Relaxed structures: Pnma TcP3(100) on R-3c Al2O3(01-12)

3 cells of TcP3(100) on 2 of Al2O3(01-12), with [001] along [01-1-1]; the film is strained by +1.9% and −0.3% in the plane and +0.0% along its normal. The learned potential PET-MAD placed the film on the substrate, for up to three pairs of terminations. DFT then relaxed up to 6 Å on each side of the interface, with the rest of the substrate held and the rest of the film rigid, and the same atoms of each slab alone.

The interface (40 Al, 60 O, 54 P and 18 Tc atoms), relaxed in r2SCAN+rVV10:
172
Lattice="0 5.1145 0 -9.4981 0 0 0 0 53.76" pbc="T T F"
O -6.357 1.017 7.287
O -1.608 1.017 7.287
O -5.515 3.575 7.288
O -0.766 3.575 7.288
Al -4.884 0.123 7.695
Al -0.135 0.123 7.695
Al -6.988 2.68 7.695
Al -2.239 2.68 7.695
O -8.568 1.597 8.201
O -3.819 1.597 8.201
O -8.053 4.154 8.201
O -3.304 4.154 8.201
Al -7.141 0.474 8.976
Al -2.392 0.474 8.976
Al -9.48 3.032 8.977
Al -4.731 3.032 8.977
O -6.388 2.291 9.426
O -1.639 2.291 9.426
O -5.484 4.849 9.427
O -0.735 4.849 9.427
O -7.86 0.562 10.702
O -3.111 0.562 10.702
O -8.762 3.118 10.703
O -4.013 3.118 10.703
Al -7.122 2.348 11.088
Al -2.373 2.348 11.088
Al -4.75 4.905 11.089
Al -0.001 4.905 11.089
O -5.669 1.233 11.796
O -0.92 1.233 11.796
O -6.203 3.791 11.796
O -1.454 3.791 11.796
Al -7.124 0.119 12.504
Al -2.375 0.119 12.504
Al -4.749 2.676 12.504
Al 0 2.676 12.504
O -7.851 1.909 12.86
O -3.102 1.909 12.86
O -8.771 4.466 12.86
O -4.022 4.466 12.86
O -6.396 0.206 14.205
O -1.647 0.206 14.205
O -5.476 2.763 14.205
O -0.727 2.763 14.205
Al -7.124 1.996 14.56
Al -2.375 1.996 14.56
Al -4.749 4.553 14.56
Al 0 4.553 14.56
O -8.578 0.881 15.268
O -3.829 0.881 15.268
O -8.044 3.438 15.268
O -3.295 3.438 15.268
Al -4.749 2.323 15.976
Al 0 2.323 15.976
Al -7.124 4.881 15.976
Al -2.375 4.881 15.976
O -6.396 1.556 16.331
O -1.647 1.556 16.331
O -5.476 4.114 16.331
O -0.727 4.114 16.331
O -8.771 2.411 17.677
O -4.022 2.411 17.677
O -7.851 4.968 17.677
O -3.102 4.968 17.677
Al -7.124 1.643 18.032
Al -2.375 1.643 18.032
Al -4.749 4.201 18.032
Al 0 4.201 18.032
O -0.915 0.53 18.718
O -1.447 3.082 18.719
O -5.672 0.528 18.753
O -6.209 3.085 18.757
Al -0.002 1.973 19.435
Al -2.378 4.514 19.423
Al -4.753 1.973 19.476
Al -7.117 4.534 19.464
O -7.854 1.201 19.815
O -3.104 1.205 19.806
O -8.741 3.76 19.837
O -4.035 3.756 19.813
O -0.68 2.035 21.114
O -1.626 4.56 21.053
O -5.497 2.048 21.188
O -6.375 4.659 21.208
Al -7.149 1.326 21.493
Al -2.354 1.291 21.49
Al -9.489 3.832 21.556
Al -4.732 3.832 21.552
O -3.849 0.158 22.249
O -3.283 2.753 22.21
O -8.49 0.157 22.319
O -8.023 2.716 22.337
Al -2.294 4.214 22.808
Al -0.113 1.599 22.934
Al -7.024 4.17 22.907
O -1.648 0.74 23.08
Al -4.624 1.673 23.062
O -0.8 3.345 23.249
O -5.479 3.363 23.309
O -6.328 0.808 23.619
P -3.363 1.68 25.126
P -9.474 1.417 25.233
P -6.571 1.458 25.201
Tc -1.436 3.102 25.831
Tc -5.177 3.119 25.855
Tc -8.08 3.114 25.984
P -3.311 4.748 26.15
P -6.55 4.805 26.417
P -0.087 4.799 26.466
P -4.892 2.16 27.873
P -1.724 2.16 27.879
P -8.032 2.158 27.991
P -3.303 0.602 28.203
P -6.458 0.68 28.368
P -0.142 0.682 28.387
P -4.87 3.072 29.915
P -1.733 3.075 29.916
P -8.049 3.09 29.965
Tc -6.467 4.747 30.424
Tc -3.301 4.747 30.424
Tc -0.135 4.747 30.424
P -8.05 1.312 31.288
P -4.884 1.312 31.288
P -1.718 1.312 31.288
P -6.467 3.869 32.62
P -3.301 3.869 32.62
P -0.135 3.869 32.62
Tc -8.05 2.19 33.485
Tc -4.884 2.19 33.485
Tc -1.718 2.19 33.485
P -6.467 0.519 33.974
P -3.301 0.519 33.974
P -0.135 0.519 33.974
P -8.051 3.245 35.599
P -4.885 3.245 35.599
P -1.719 3.245 35.599
P -6.468 4.74 35.983
P -3.302 4.74 35.983
P -0.136 4.74 35.983
P -8.051 2.351 37.607
P -4.885 2.351 37.607
P -1.719 2.351 37.607
Tc -6.469 0.679 38.097
Tc -3.303 0.679 38.097
Tc -0.137 0.679 38.097
P -8.051 4.115 38.96
P -4.885 4.115 38.96
P -1.719 4.115 38.96
P -6.469 1.558 40.293
P -3.302 1.558 40.293
P -0.136 1.558 40.293
Tc -8.052 3.236 41.156
Tc -4.886 3.236 41.156
Tc -1.72 3.236 41.156
P -6.468 4.907 41.646
P -3.302 4.907 41.646
P -0.136 4.907 41.646
P -8.054 2.231 43.273
P -4.888 2.231 43.273
P -1.722 2.231 43.273
P -6.47 0.731 43.64
P -3.304 0.731 43.64
P -0.138 0.731 43.64
P -8.062 3.106 45.325
P -4.896 3.106 45.325
P -1.73 3.106 45.325
Tc -6.478 4.862 45.625
Tc -3.312 4.862 45.625
Tc -0.146 4.862 45.625
P -8.064 1.295 46.525
P -4.898 1.295 46.525
P -1.732 1.295 46.525

The strained slab of Pnma TcP3(100) alone (54 P and 18 Tc atoms), relaxed in r2SCAN+rVV10:
72
Lattice="0 5.1145 0 -9.4981 0 0 0 0 34.56" pbc="T T F"
P -6.387 1.585 6.454
P -3.221 1.585 6.454
P -0.055 1.585 6.454
Tc -7.969 3.174 7.436
Tc -4.803 3.174 7.436
Tc -1.637 3.174 7.436
P -6.387 4.91 7.777
P -3.221 4.91 7.777
P -0.054 4.91 7.777
P -7.969 2.194 9.418
P -4.803 2.195 9.418
P -1.637 2.194 9.418
P -6.386 0.679 9.803
P -3.22 0.679 9.803
P -0.054 0.679 9.803
P -7.97 3.108 11.433
P -4.804 3.108 11.433
P -1.638 3.108 11.433
Tc -6.387 4.778 11.913
Tc -3.221 4.778 11.913
Tc -0.055 4.778 11.913
P -7.97 1.343 12.777
P -4.804 1.343 12.777
P -1.637 1.343 12.777
P -6.387 3.899 14.11
P -3.221 3.899 14.11
P -0.055 3.899 14.11
Tc -7.97 2.22 14.974
Tc -4.804 2.22 14.974
Tc -1.638 2.22 14.974
P -6.387 0.549 15.463
P -3.221 0.549 15.463
P -0.054 0.549 15.463
P -7.971 3.276 17.088
P -4.804 3.276 17.088
P -1.639 3.276 17.088
P -6.388 4.771 17.472
P -3.222 4.771 17.472
P -0.056 4.771 17.472
P -7.971 2.381 19.096
P -4.805 2.381 19.096
P -1.639 2.381 19.096
Tc -6.389 0.71 19.586
Tc -3.223 0.71 19.586
Tc -0.056 0.71 19.586
P -7.971 4.146 20.449
P -4.805 4.146 20.449
P -1.639 4.146 20.449
P -6.388 1.589 21.782
P -3.222 1.589 21.782
P -0.056 1.589 21.782
Tc -7.971 3.267 22.645
Tc -4.805 3.267 22.645
Tc -1.639 3.267 22.645
P -6.388 4.938 23.135
P -3.222 4.938 23.135
P -0.056 4.938 23.135
P -7.974 2.261 24.763
P -4.808 2.261 24.763
P -1.642 2.261 24.763
P -6.39 0.762 25.129
P -3.224 0.762 25.129
P -0.058 0.762 25.129
P -7.982 3.137 26.814
P -4.816 3.137 26.814
P -1.649 3.137 26.814
Tc -6.398 4.893 27.114
Tc -3.232 4.893 27.114
Tc -0.066 4.893 27.114
P -7.984 1.326 28.014
P -4.818 1.326 28.014
P -1.652 1.326 28.014
